Relaxed structures: Zn0.375Cd0.625S0.0625Se0.9375/Al0.6875Ga0.3125As0.5Sb0.5 on ZnS0.25Te0.75(110)

Each layer is strained to the substrate's lattice, and an alloy is one quasirandom cell.

Bulk Al0.6875Ga0.3125As0.5Sb0.5, strained in its (110) plane (11 Al, 8 As, 5 Ga and 8 Sb atoms), relaxed in r2SCAN+rVV10:
32
Lattice="8.3552 0 0 0 11.816 0 0 0 8.3459" pbc="T T T"
Al 4.181 0.118 0.913
Ga 0.099 5.898 0.937
Al 0.006 0.222 1.043
As 2.036 4.36 1.01
Sb 6.296 4.383 1.021
Al 4.04 5.783 1.039
Sb 2.057 10.388 1.009
Sb 6.306 10.381 1.002
Al 1.983 3.054 3.135
Ga 6.263 8.858 3.13
As 0.045 1.529 3.172
Sb 4.155 1.53 3.159
Sb 0.032 7.338 3.155
Sb 4.139 7.333 3.164
Al 6.393 2.95 3.253
Al 2.085 8.988 3.262
Al 0.1 0.113 5.227
As 2.06 4.372 5.241
Ga 4.179 5.705 5.221
Al 4.067 0.008 5.334
As 6.304 4.379 5.251
Ga 0.011 5.799 5.305
As 2.045 10.409 5.27
Sb 6.296 10.383 5.251
Ga 6.275 2.877 7.204
Al 1.974 8.854 7.187
As 0.027 1.535 7.27
As 4.145 1.551 7.259
Al 2.073 2.96 7.288
As 0.05 7.311 7.259
Sb 4.145 7.329 7.269
Al 6.397 8.726 7.294

A superlattice of the two layers (22 Al, 16 As, 20 Cd, 10 Ga, 2 S, 16 Sb, 30 Se and 12 Zn atoms), relaxed in r2SCAN:
128
Lattice="8.3552 0 0 0 11.816 0 0 0 33.474" pbc="T T T"
Zn 4.183 0.108 0.857
Zn 8.351 0.123 0.892
Zn 0.001 5.818 0.892
Se 2.069 10.478 0.906
Se 6.288 10.473 0.931
Se 1.958 4.237 1.029
Se 6.406 4.236 1.039
Cd 4.188 5.721 1.047
Se 4.201 1.455 2.94
Zn 2.053 2.707 3.007
Se 8.346 7.136 2.962
Cd 2.042 8.78 2.968
Cd 6.315 8.802 2.995
Se 8.346 1.33 3.084
Zn 6.321 2.793 3.07
Se 4.187 7.285 3.171
Se 2.095 4.11 5.021
S 6.278 4.105 5.019
Cd 8.308 5.649 5.134
Se 1.97 10.287 5.124
Zn 0.004 11.734 5.131
Cd 4.175 11.738 5.102
Cd 4.243 5.627 5.195
Se 6.388 10.295 5.15
Cd 6.318 2.808 7.217
Se 8.349 1.151 7.265
Cd 2.045 2.776 7.295
Se 4.186 7.204 7.308
Cd 2.045 8.757 7.283
Cd 6.316 8.763 7.305
Se 4.191 1.28 7.358
Se 8.353 7.066 7.377
Zn 8.352 5.679 9.411
Se 2.091 10.419 9.357
Se 6.266 10.424 9.364
Zn 8.353 11.749 9.415
Zn 4.181 11.758 9.391
Se 1.974 4.229 9.496
Se 6.383 4.222 9.458
Cd 4.182 5.69 9.466
Se 4.187 1.442 11.341
Zn 2.048 2.703 11.432
Zn 6.304 2.761 11.445
Se 8.346 7.145 11.357
Cd 2.042 8.785 11.42
Cd 6.314 8.806 11.424
Se 8.342 1.315 11.489
Se 4.187 7.281 11.554
S 6.269 4.075 13.379
Se 2.087 4.054 13.471
Cd 4.224 5.57 13.549
Cd 8.31 5.586 13.487
Cd 4.169 11.74 13.516
Se 1.971 10.298 13.564
Se 6.378 10.302 13.58
Zn 0.002 11.729 13.561
Se 0.015 1.265 15.695
Se 4.161 1.376 15.749
Cd 6.313 2.939 15.67
Se 0.018 7.099 15.682
Se 4.151 7.151 15.701
Cd 2.041 8.814 15.764
Cd 6.308 8.769 15.757
Cd 2.04 2.978 15.903
Al 4.184 0.17 17.836
Al 4.067 5.961 17.812
Al 8.354 0.239 17.931
Sb 6.27 4.515 17.902
Ga 0.077 5.957 17.886
Sb 2.072 10.478 17.933
Sb 6.287 10.466 17.887
As 2.067 4.557 17.96
As 0.047 1.677 19.985
Sb 4.15 1.674 20.014
Al 1.991 3.206 20.026
Sb 0.033 7.501 20.026
Sb 4.134 7.478 19.972
Ga 6.255 8.992 20.024
Al 6.384 3.086 20.12
Al 2.094 9.132 20.179
Ga 4.178 5.834 22.032
Al 0.094 0.269 22.06
As 2.056 4.51 22.126
As 6.305 4.511 22.12
Sb 6.294 10.538 22.123
Al 4.063 0.156 22.193
Ga 0.008 5.937 22.161
As 2.039 10.566 22.165
As 0.025 1.678 24.112
As 4.142 1.695 24.117
Ga 6.273 3.02 24.082
As 0.048 7.457 24.116
Sb 4.148 7.474 24.081
Al 1.974 9.001 24.069
Al 2.07 3.098 24.161
Al 6.398 8.877 24.159
Al 4.179 0.264 26.114
Ga 0.097 6.041 26.136
Al 0.002 0.367 26.228
As 2.035 4.508 26.213
Sb 6.291 4.532 26.241
Al 4.036 5.929 26.201
Sb 2.056 10.533 26.236
Sb 6.302 10.524 26.218
As 0.043 1.697 28.337
Al 1.985 3.22 28.345
Sb 4.131 7.459 28.337
Ga 6.257 8.977 28.334
Sb 4.152 1.687 28.351
Sb 0.035 7.475 28.355
Al 6.387 3.113 28.487
Al 2.088 9.123 28.483
Al 0.093 0.249 30.353
Ga 4.175 5.881 30.434
Sb 6.299 10.525 30.435
Al 4.07 0.145 30.505
As 2.054 4.535 30.462
As 6.304 4.543 30.509
Ga 0.008 5.992 30.541
As 2.04 10.546 30.485
As 0.022 1.588 32.412
Ga 6.289 2.931 32.38
Al 2.064 2.988 32.406
Al 1.971 9.003 32.421
As 4.152 1.634 32.451
As 0.029 7.458 32.541
Sb 4.16 7.52 32.473
Al 6.396 8.915 32.511
